Relaxed structures: I41/amd YSi2(101) on R-3m Bi2Te3(0001)

4 cells of YSi2(101) on 7 of Bi2Te3(0001), with [11-1] along [10-10]; the film is strained by +0.5% and −2.6% in the plane and +1.4% along its normal. The learned potential PET-MAD placed the film on the substrate, for up to three pairs of terminations. DFT then relaxed up to 6 Å on each side of the interface, with the rest of the substrate held and the rest of the film rigid, and the same atoms of each slab alone.

The strained slab of I41/amd YSi2(101) alone (64 Si and 32 Y atoms), relaxed in r2SCAN+rVV10:
96
Lattice="0 7.6092 0 -15.3761 -3.8046 0 0 0 28" pbc="T T F"
Si -12.514 -2.512 6.659
Si -8.67 -1.561 6.659
Si -4.826 -0.61 6.659
Si -0.982 0.342 6.659
Y -13.934 2.631 7.344
Y -10.09 3.582 7.344
Y -6.246 4.533 7.343
Y -2.402 5.484 7.343
Y -14.827 -1.534 8.302
Y -10.983 -0.583 8.302
Y -7.139 0.368 8.302
Y -3.295 1.319 8.302
Si -12.374 4.494 8.894
Si -8.53 5.445 8.894
Si -4.686 6.396 8.894
Si -0.842 7.347 8.894
Si -11.756 2.27 9.35
Si -7.912 3.221 9.35
Si -4.068 4.172 9.35
Si -0.224 5.123 9.35
Si -13.401 0.69 9.722
Si -9.557 1.641 9.723
Si -5.713 2.592 9.723
Si -1.869 3.543 9.723
Si -12.808 -1.473 10.478
Si -8.964 -0.522 10.478
Si -5.12 0.429 10.478
Si -1.276 1.381 10.478
Y -14.119 3.359 11.096
Y -10.275 4.31 11.096
Y -6.431 5.261 11.096
Y -2.587 6.212 11.096
Y -15.164 -0.331 11.982
Y -11.32 0.62 11.982
Y -7.476 1.571 11.982
Y -3.632 2.522 11.982
Si -12.608 -2.166 12.676
Si -8.764 -1.215 12.676
Si -4.92 -0.264 12.676
Si -1.076 0.687 12.676
Si -12.021 3.245 13.316
Si -8.177 4.197 13.316
Si -4.333 5.148 13.316
Si -0.488 6.099 13.316
Si -13.652 1.633 13.665
Si -9.808 2.584 13.665
Si -5.964 3.535 13.665
Si -2.12 4.486 13.665
Si -13.064 -0.565 14.301
Si -9.22 0.386 14.301
Si -5.376 1.337 14.301
Si -1.532 2.289 14.301
Y -14.377 -3.261 14.943
Y -10.533 -2.31 14.943
Y -6.689 -1.359 14.943
Y -2.845 -0.407 14.943
Y -11.557 1.502 15.907
Y -7.713 2.453 15.907
Y -3.869 3.404 15.907
Y -0.025 4.356 15.907
Si -12.879 -1.167 16.542
Si -9.035 -0.216 16.542
Si -5.191 0.736 16.542
Si -1.347 1.687 16.542
Si -12.289 4.261 17.195
Si -8.445 5.212 17.195
Si -4.601 6.163 17.195
Si -0.757 7.114 17.195
Si -13.916 2.63 17.514
Si -10.072 3.581 17.514
Si -6.228 4.532 17.514
Si -2.384 5.483 17.514
Si -13.318 0.455 18.186
Si -9.474 1.406 18.186
Si -5.63 2.357 18.186
Si -1.786 3.308 18.186
Y -14.677 -2.142 18.749
Y -10.833 -1.191 18.749
Y -6.989 -0.24 18.749
Y -3.145 0.711 18.749
Y -11.844 2.601 19.791
Y -8 3.553 19.791
Y -4.156 4.504 19.791
Y -0.312 5.455 19.791
Si -13.208 0.022 20.478
Si -9.364 0.973 20.478
Si -5.52 1.924 20.478
Si -1.676 2.875 20.478
Si -12.602 -2.195 20.992
Si -8.758 -1.244 20.992
Si -4.914 -0.293 20.992
Si -1.07 0.658 20.992
Si -14.235 3.784 21.356
Si -10.391 4.736 21.356
Si -6.547 5.687 21.356
Si -2.703 6.638 21.356

The interface (42 Bi, 64 Si, 63 Te and 32 Y atoms), relaxed in r2SCAN+rVV10:
201
Lattice="0 7.6092 0 -15.3761 -3.8046 0 0 0 60.48" pbc="T T F"
Te -15.369 -3.8 7.673
Te -13.172 0.005 7.673
Te -8.779 0.005 7.673
Te -4.386 0.005 7.673
Te -10.976 3.81 7.673
Te -6.583 3.81 7.673
Te -2.189 3.81 7.673
Bi -13.173 -2.531 9.38
Bi -15.369 1.273 9.38
Bi -10.976 1.273 9.38
Bi -6.583 1.273 9.38
Bi -2.19 1.273 9.38
Bi -8.78 5.078 9.38
Bi -4.386 5.078 9.38
Te -15.373 -1.264 11.445
Te -10.979 -1.264 11.445
Te -6.586 -1.264 11.445
Te -13.176 2.54 11.445
Te -8.783 2.54 11.445
Te -4.39 2.54 11.445
Te -2.193 6.345 11.445
Bi -13.179 0 13.481
Bi -8.786 0 13.481
Bi -4.393 0 13.481
Bi 0 0 13.481
Bi -10.983 3.805 13.481
Bi -6.59 3.805 13.481
Bi -2.197 3.805 13.481
Te -13.179 -2.536 15.2
Te -10.983 1.268 15.2
Te -6.59 1.268 15.2
Te -2.197 1.268 15.2
Te -8.786 5.073 15.2
Te -4.393 5.073 15.2
Te 0 5.073 15.2
Te -10.983 -1.268 18.213
Te -6.59 -1.268 18.213
Te -13.179 2.536 18.213
Te -8.786 2.536 18.213
Te -4.393 2.536 18.213
Te 0 2.536 18.213
Te -2.197 6.341 18.213
Bi -13.18 0 19.932
Bi -8.786 0 19.932
Bi -4.393 0 19.932
Bi 0 0 19.932
Bi -10.983 3.805 19.932
Bi -6.59 3.805 19.932
Bi -2.197 3.805 19.932
Te -13.179 -2.536 21.97
Te -10.983 1.268 21.97
Te -6.59 1.268 21.97
Te -2.197 1.268 21.97
Te -8.786 5.073 21.97
Te -4.393 5.073 21.97
Te 0 5.073 21.97
Bi -10.983 -1.268 24.008
Bi -6.59 -1.268 24.008
Bi -13.179 2.536 24.008
Bi -8.786 2.536 24.008
Bi -4.393 2.536 24.008
Bi 0 2.536 24.008
Bi -2.197 6.341 24.008
Te -13.179 0 25.727
Te -8.786 0 25.727
Te -4.393 0 25.727
Te 0 0 25.727
Te -10.983 3.805 25.727
Te -6.59 3.805 25.727
Te -2.197 3.805 25.727
Te -13.179 -2.536 28.74
Te -10.983 1.268 28.74
Te -6.59 1.268 28.74
Te -2.197 1.268 28.74
Te -8.786 5.073 28.74
Te -4.393 5.073 28.74
Te 0 5.073 28.74
Bi -10.983 -1.268 30.459
Bi -6.59 -1.268 30.459
Bi -13.179 2.536 30.459
Bi -8.786 2.536 30.459
Bi -4.393 2.536 30.459
Bi 0 2.536 30.459
Bi -2.197 6.341 30.459
Te -4.357 -0.02 32.505
Te -13.187 0.077 32.53
Te -10.968 3.806 32.531
Te -6.593 3.78 32.548
Te -2.218 3.821 32.522
Te -15.329 -3.77 32.552
Te -8.777 0.019 32.557
Bi -0.055 4.981 34.43
Bi -6.519 1.277 34.528
Bi -4.527 4.985 34.453
Bi -13.134 -2.498 34.573
Bi -10.981 1.096 34.565
Bi -2.176 1.335 34.551
Bi -8.967 4.986 34.568
Te -8.722 2.435 36.236
Te -13.253 2.538 36.168
Te -2.306 6.4 36.245
Te -15.353 -1.267 36.291
Te -4.351 2.57 36.328
Te -6.597 -1.336 36.359
Te -10.91 -1.781 36.746
Y -8.405 4.657 38.667
Y -4.492 5.569 38.677
Y -12.152 3.698 38.825
Y -0.601 6.475 38.799
Si -5.951 3.059 39.173
Si -2.035 3.947 39.193
Si -13.55 1.079 39.271
Si -9.775 2.08 39.256
Si -9.092 -0.134 39.698
Si -5.257 0.83 39.67
Si -1.411 1.719 39.722
Si -12.907 -1.123 39.774
Si -14.573 -2.738 40.235
Si -6.884 -0.781 40.24
Si -3.068 0.128 40.234
Si -10.701 -1.733 40.353
Si -6.319 4.636 40.892
Si -2.454 5.548 40.897
Si -13.963 2.689 40.958
Si -10.123 3.67 40.953
Y -15.324 0.017 41.548
Y -7.644 1.966 41.534
Y -3.815 2.906 41.506
Y -11.471 0.998 41.584
Y -4.813 -0.878 42.52
Y -0.97 0.058 42.525
Y -12.497 -2.794 42.558
Y -8.645 -1.826 42.551
Si -13.829 2.119 43.209
Si -9.973 3.082 43.2
Si -6.141 4.049 43.16
Si -2.305 4.986 43.17
Si -13.231 -0.061 43.772
Si -9.385 0.895 43.768
Si -5.549 1.859 43.751
Si -1.705 2.802 43.752
Si -14.886 -1.632 44.141
Si -11.042 -0.681 44.141
Si -7.198 0.27 44.141
Si -3.354 1.222 44.141
Si -14.297 3.78 44.776
Si -10.453 4.731 44.776
Si -6.609 5.682 44.776
Si -2.765 6.633 44.776
Y -11.767 2.035 45.419
Y -7.922 2.986 45.419
Y -4.078 3.937 45.419
Y -0.234 4.888 45.419
Y -12.79 -1.762 46.383
Y -8.947 -0.811 46.383
Y -5.103 0.14 46.383
Y -1.258 1.091 46.383
Si -14.104 3.153 47.022
Si -10.26 4.104 47.022
Si -6.416 5.056 47.022
Si -2.572 6.007 47.022
Si -13.517 0.956 47.661
Si -9.673 1.907 47.661
Si -5.829 2.858 47.661
Si -1.985 3.809 47.661
Si -15.149 -0.657 48.01
Si -11.305 0.294 48.01
Si -7.461 1.246 48.01
Si -3.616 2.197 48.01
Si -14.557 -2.829 48.604
Si -10.713 -1.878 48.604
Si -6.869 -0.926 48.604
Si -3.025 0.025 48.604
Y -12.027 3.002 49.248
Y -8.183 3.953 49.248
Y -4.339 4.904 49.248
Y -0.495 5.856 49.248
Y -13.057 -0.728 50.263
Y -9.213 0.223 50.263
Y -5.369 1.174 50.263
Y -1.525 2.125 50.263
Si -14.379 -3.437 50.815
Si -10.535 -2.485 50.815
Si -6.691 -1.534 50.815
Si -2.847 -0.583 50.815
Si -13.784 1.957 51.554
Si -9.94 2.908 51.554
Si -6.096 3.859 51.554
Si -2.252 4.81 51.554
Si -11.57 1.285 52.059
Si -7.726 2.236 52.059
Si -3.882 3.187 52.059
Si -0.038 4.138 52.059
Si -14.774 -1.895 52.583
Si -10.93 -0.944 52.583
Si -7.085 0.007 52.583
Si -3.241 0.958 52.583
Y -12.332 4.167 52.813
Y -8.488 5.118 52.813
Y -4.644 6.069 52.813
Y -0.8 7.02 52.813

The strained slab of I41/amd YSi2(101) alone (64 Si and 32 Y atoms), relaxed in r2SCAN+rVV10:
96
Lattice="0 7.6092 0 -15.3761 -3.8046 0 0 0 26.88" pbc="T T F"
Y -12.128 3.774 6.518
Y -8.284 4.725 6.518
Y -4.44 5.676 6.518
Y -0.596 6.627 6.518
Si -13.529 1.269 6.737
Si -9.684 2.22 6.737
Si -5.84 3.171 6.737
Si -1.997 4.122 6.737
Si -12.896 -0.947 7.3
Si -9.052 0.004 7.3
Si -5.208 0.955 7.3
Si -1.364 1.906 7.3
Si -14.526 -2.585 7.742
Si -10.682 -1.634 7.742
Si -6.838 -0.682 7.742
Si -2.994 0.268 7.742
Si -13.932 2.812 8.52
Si -10.088 3.763 8.52
Si -6.244 4.714 8.52
Si -2.4 5.665 8.52
Y -15.251 0.107 9.094
Y -11.407 1.059 9.094
Y -7.563 2.01 9.094
Y -3.719 2.961 9.095
Y -12.429 -2.712 10.061
Y -8.585 -1.76 10.061
Y -4.741 -0.809 10.061
Y -0.897 0.142 10.061
Si -13.741 2.184 10.736
Si -9.897 3.135 10.736
Si -6.053 4.086 10.736
Si -2.209 5.037 10.736
Si -13.159 0 11.328
Si -9.314 0.951 11.328
Si -5.47 1.902 11.328
Si -1.626 2.854 11.328
Si -14.805 -1.578 11.678
Si -10.961 -0.627 11.678
Si -7.117 0.324 11.678
Si -3.273 1.275 11.678
Si -14.217 3.833 12.314
Si -10.373 4.784 12.314
Si -6.529 5.736 12.314
Si -2.685 6.687 12.314
Y -11.686 2.088 12.956
Y -7.842 3.04 12.956
Y -3.998 3.991 12.956
Y -0.154 4.942 12.956
Y -12.71 -1.709 13.92
Y -8.866 -0.758 13.92
Y -5.022 0.193 13.92
Y -1.178 1.145 13.92
Si -14.024 3.207 14.559
Si -10.18 4.158 14.559
Si -6.335 5.109 14.559
Si -2.491 6.06 14.559
Si -13.436 1.009 15.198
Si -9.592 1.961 15.198
Si -5.748 2.912 15.198
Si -1.904 3.863 15.198
Si -15.068 -0.603 15.547
Si -11.224 0.348 15.547
Si -7.38 1.299 15.547
Si -3.536 2.251 15.547
Si -14.476 -2.775 16.141
Si -10.632 -1.824 16.141
Si -6.788 -0.873 16.141
Si -2.944 0.078 16.141
Y -11.947 3.056 16.786
Y -8.102 4.007 16.786
Y -4.258 4.958 16.786
Y -0.414 5.909 16.786
Y -12.977 -0.674 17.8
Y -9.133 0.277 17.8
Y -5.289 1.228 17.8
Y -1.445 2.179 17.8
Si -14.298 -3.383 18.352
Si -10.454 -2.432 18.352
Si -6.61 -1.481 18.352
Si -2.766 -0.529 18.352
Si -13.703 2.01 19.091
Si -9.859 2.962 19.091
Si -6.015 3.913 19.091
Si -2.171 4.864 19.091
Si -15.333 0.387 19.597
Si -11.489 1.338 19.597
Si -7.645 2.29 19.597
Si -3.801 3.241 19.597
Si -14.693 -1.842 20.12
Si -10.849 -0.891 20.12
Si -7.005 0.06 20.12
Si -3.161 1.012 20.12
Y -12.251 4.22 20.35
Y -8.407 5.172 20.35
Y -4.563 6.123 20.35
Y -0.719 7.074 20.35

The interface (42 Bi, 64 Si, 63 Te and 32 Y atoms), relaxed in r2SCAN+rVV10:
201
Lattice="0 7.6092 0 -15.3761 -3.8046 0 0 0 60.48" pbc="T T F"
Te -15.369 -3.8 7.286
Te -13.172 0.005 7.286
Te -8.779 0.005 7.286
Te -4.386 0.005 7.286
Te -10.976 3.81 7.286
Te -6.583 3.81 7.286
Te -2.189 3.81 7.286
Bi -13.173 -2.531 8.993
Bi -15.369 1.273 8.993
Bi -10.976 1.273 8.993
Bi -6.583 1.273 8.993
Bi -2.19 1.273 8.993
Bi -8.78 5.078 8.993
Bi -4.386 5.078 8.993
Te -15.373 -1.264 11.058
Te -10.979 -1.264 11.058
Te -6.586 -1.264 11.058
Te -13.176 2.54 11.058
Te -8.783 2.54 11.058
Te -4.39 2.54 11.058
Te -2.193 6.345 11.058
Bi -13.179 0 13.094
Bi -8.786 0 13.094
Bi -4.393 0 13.094
Bi 0 0 13.094
Bi -10.983 3.805 13.094
Bi -6.59 3.805 13.094
Bi -2.197 3.805 13.094
Te -13.179 -2.536 14.813
Te -10.983 1.268 14.813
Te -6.59 1.268 14.813
Te -2.197 1.268 14.813
Te -8.786 5.073 14.813
Te -4.393 5.073 14.813
Te 0 5.073 14.813
Te -10.983 -1.268 17.826
Te -6.59 -1.268 17.826
Te -13.179 2.536 17.826
Te -8.786 2.536 17.826
Te -4.393 2.536 17.826
Te 0 2.536 17.826
Te -2.197 6.341 17.826
Bi -13.18 0 19.544
Bi -8.786 0 19.544
Bi -4.393 0 19.544
Bi 0 0 19.544
Bi -10.983 3.805 19.544
Bi -6.59 3.805 19.544
Bi -2.197 3.805 19.544
Te -13.179 -2.536 21.583
Te -10.983 1.268 21.583
Te -6.59 1.268 21.583
Te -2.197 1.268 21.583
Te -8.786 5.073 21.583
Te -4.393 5.073 21.583
Te 0 5.073 21.583
Bi -10.983 -1.268 23.621
Bi -6.59 -1.268 23.621
Bi -13.179 2.536 23.621
Bi -8.786 2.536 23.621
Bi -4.393 2.536 23.621
Bi 0 2.536 23.621
Bi -2.197 6.341 23.621
Te -13.179 0 25.34
Te -8.786 0 25.34
Te -4.393 0 25.34
Te 0 0 25.34
Te -10.983 3.805 25.34
Te -6.59 3.805 25.34
Te -2.197 3.805 25.34
Te -13.179 -2.536 28.353
Te -10.983 1.268 28.353
Te -6.59 1.268 28.353
Te -2.197 1.268 28.353
Te -8.786 5.073 28.353
Te -4.393 5.073 28.353
Te 0 5.073 28.353
Bi -10.983 -1.268 30.072
Bi -6.59 -1.268 30.072
Bi -13.179 2.536 30.072
Bi -8.786 2.536 30.072
Bi -4.393 2.536 30.072
Bi 0 2.536 30.072
Bi -2.197 6.341 30.072
Te -13.168 -0.009 32.095
Te -8.785 0.005 32.116
Te -4.397 -0.003 32.127
Te -0.019 -0.004 32.122
Te -11.008 3.799 32.11
Te -6.601 3.78 32.094
Te -2.201 3.777 32.09
Bi -13.247 -2.577 34.116
Bi -11.005 1.314 34.146
Bi -8.777 5.04 34.09
Bi -4.359 5.022 34.123
Bi -0.013 5.046 34.123
Bi -2.239 1.242 34.164
Bi -6.606 1.293 34.16
Te -10.976 -1.273 35.797
Te -6.579 -1.286 35.83
Te -2.189 6.277 35.845
Te -13.216 2.513 35.879
Te -8.807 2.535 35.906
Te -4.41 2.524 35.919
Te -0.017 2.527 35.891
Si -14.434 -2.247 38.629
Si -10.605 -1.308 38.62
Si -6.755 -0.34 38.586
Si -2.894 0.632 38.629
Si -0.668 -0.104 38.928
Si -12.232 -2.983 38.96
Si -8.395 -2.006 38.995
Si -4.509 -1.023 38.965
Si -11.617 2.433 39.445
Si -7.785 3.395 39.431
Si -3.929 4.371 39.426
Si -0.07 5.305 39.432
Y -9.16 0.849 40.144
Y -5.312 1.817 40.138
Y -12.999 -0.11 40.159
Y -1.471 2.761 40.158
Y -13.967 3.612 41.227
Y -10.125 4.553 41.235
Y -6.298 5.532 41.201
Y -2.446 6.488 41.203
Si -3.832 3.904 41.746
Si -15.363 1.041 41.754
Si -11.506 1.982 41.769
Si -7.656 2.945 41.755
Si -7.051 0.75 42.343
Si -14.743 -1.154 42.363
Si -10.892 -0.215 42.356
Si -3.214 1.717 42.363
Si -12.55 -1.807 42.728
Si -8.697 -0.853 42.729
Si -4.86 0.108 42.714
Si -1.023 1.051 42.716
Si -11.931 3.625 43.402
Si -8.08 4.576 43.395
Si -4.244 5.536 43.393
Si -0.399 6.482 43.398
Y -13.259 0.925 44.031
Y -9.414 1.876 44.031
Y -5.571 2.828 44.031
Y -1.726 3.779 44.031
Y -14.283 -2.872 44.995
Y -10.438 -1.921 44.995
Y -6.595 -0.97 44.995
Y -2.751 -0.019 44.995
Si -11.752 2.995 45.634
Si -7.908 3.946 45.634
Si -4.064 4.897 45.634
Si -0.22 5.848 45.634
Si -15.009 -0.154 46.274
Si -11.165 0.797 46.274
Si -7.321 1.749 46.274
Si -3.477 2.7 46.274
Si -12.797 -0.815 46.622
Si -8.953 0.136 46.622
Si -5.109 1.087 46.622
Si -1.264 2.038 46.622
Si -12.208 -3.013 47.258
Si -8.364 -2.062 47.258
Si -4.52 -1.11 47.258
Si -0.676 -0.159 47.258
Y -13.521 1.9 47.901
Y -9.677 2.852 47.901
Y -5.833 3.803 47.901
Y -1.989 4.754 47.901
Y -14.55 -1.859 48.825
Y -10.706 -0.908 48.825
Y -6.862 0.043 48.825
Y -3.018 0.995 48.825
Si -12.019 3.981 49.474
Si -8.175 4.932 49.474
Si -4.331 5.883 49.474
Si -0.487 6.834 49.474
Si -15.272 0.873 50.175
Si -11.428 1.824 50.175
Si -7.584 2.775 50.175
Si -3.74 3.726 50.175
Si -13.057 0.204 50.469
Si -9.213 1.156 50.469
Si -5.369 2.107 50.469
Si -1.525 3.058 50.469
Si -12.459 -1.997 51.059
Si -8.615 -1.046 51.059
Si -4.771 -0.095 51.059
Si -0.926 0.856 51.059
Y -13.825 3.028 51.704
Y -9.981 3.98 51.704
Y -6.137 4.931 51.704
Y -2.293 5.882 51.704
Y -14.758 -1.02 52.566
Y -10.914 -0.069 52.566
Y -7.07 0.882 52.566
Y -3.226 1.833 52.566
Si -12.317 -2.547 53.296
Si -8.473 -1.596 53.296
Si -4.629 -0.645 53.296
Si -0.785 0.307 53.296

The strained slab of I41/amd YSi2(101) alone (64 Si and 32 Y atoms), relaxed in r2SCAN+rVV10:
96
Lattice="0 7.6092 0 -15.3761 -3.8046 0 0 0 28" pbc="T T F"
Si -14.441 -2.28 6.651
Si -10.597 -1.329 6.651
Si -6.753 -0.378 6.651
Si -2.909 0.573 6.651
Si -12.217 -2.983 6.945
Si -8.373 -2.031 6.945
Si -4.529 -1.08 6.945
Si -0.685 -0.129 6.945
Si -11.645 2.433 7.526
Si -7.801 3.385 7.526
Si -3.957 4.336 7.526
Si -0.113 5.287 7.526
Y -13.017 -0.128 8.217
Y -9.173 0.823 8.217
Y -5.329 1.774 8.217
Y -1.485 2.725 8.217
Y -13.999 3.616 9.257
Y -10.155 4.567 9.257
Y -6.311 5.518 9.257
Y -2.467 6.469 9.257
Si -15.373 1.032 9.829
Si -11.529 1.983 9.828
Si -7.685 2.934 9.828
Si -3.841 3.886 9.828
Si -14.763 -1.153 10.436
Si -10.919 -0.202 10.436
Si -7.075 0.749 10.436
Si -3.231 1.7 10.436
Si -12.571 -1.809 10.771
Si -8.727 -0.858 10.771
Si -4.883 0.093 10.771
Si -1.039 1.044 10.771
Si -11.948 3.63 11.457
Si -8.104 4.581 11.457
Si -4.26 5.532 11.457
Si -0.416 6.483 11.457
Y -13.283 0.936 12.094
Y -9.439 1.887 12.094
Y -5.595 2.838 12.094
Y -1.751 3.789 12.094
Y -14.307 -2.862 13.058
Y -10.463 -1.911 13.058
Y -6.619 -0.959 13.058
Y -2.775 -0.008 13.058
Si -11.777 3.005 13.697
Si -7.933 3.956 13.697
Si -4.089 4.907 13.697
Si -0.245 5.859 13.697
Si -15.034 -0.143 14.336
Si -11.19 0.808 14.336
Si -7.346 1.759 14.336
Si -3.502 2.71 14.336
Si -12.821 -0.805 14.685
Si -8.977 0.146 14.685
Si -5.133 1.098 14.685
Si -1.289 2.049 14.685
Si -12.233 -3.002 15.321
Si -8.389 -2.051 15.321
Si -4.545 -1.1 15.321
Si -0.701 -0.149 15.321
Y -13.546 1.911 15.964
Y -9.702 2.862 15.964
Y -5.858 3.813 15.964
Y -2.014 4.764 15.964
Y -14.575 -1.849 16.888
Y -10.731 -0.897 16.888
Y -6.887 0.054 16.888
Y -3.043 1.005 16.888
Si -12.043 3.991 17.537
Si -8.199 4.942 17.537
Si -4.355 5.893 17.537
Si -0.511 6.845 17.537
Si -15.296 0.883 18.237
Si -11.452 1.834 18.237
Si -7.608 2.785 18.237
Si -3.764 3.737 18.237
Si -13.081 0.215 18.532
Si -9.237 1.166 18.532
Si -5.393 2.117 18.532
Si -1.549 3.068 18.532
Si -12.483 -1.987 19.122
Si -8.639 -1.036 19.122
Si -4.795 -0.085 19.122
Si -0.951 0.866 19.122
Y -13.85 3.039 19.767
Y -10.006 3.99 19.767
Y -6.162 4.941 19.767
Y -2.318 5.892 19.767
Y -14.783 -1.01 20.629
Y -10.939 -0.059 20.629
Y -7.095 0.893 20.629
Y -3.251 1.844 20.629
Si -12.341 -2.537 21.358
Si -8.497 -1.585 21.358
Si -4.653 -0.634 21.358
Si -0.809 0.317 21.358
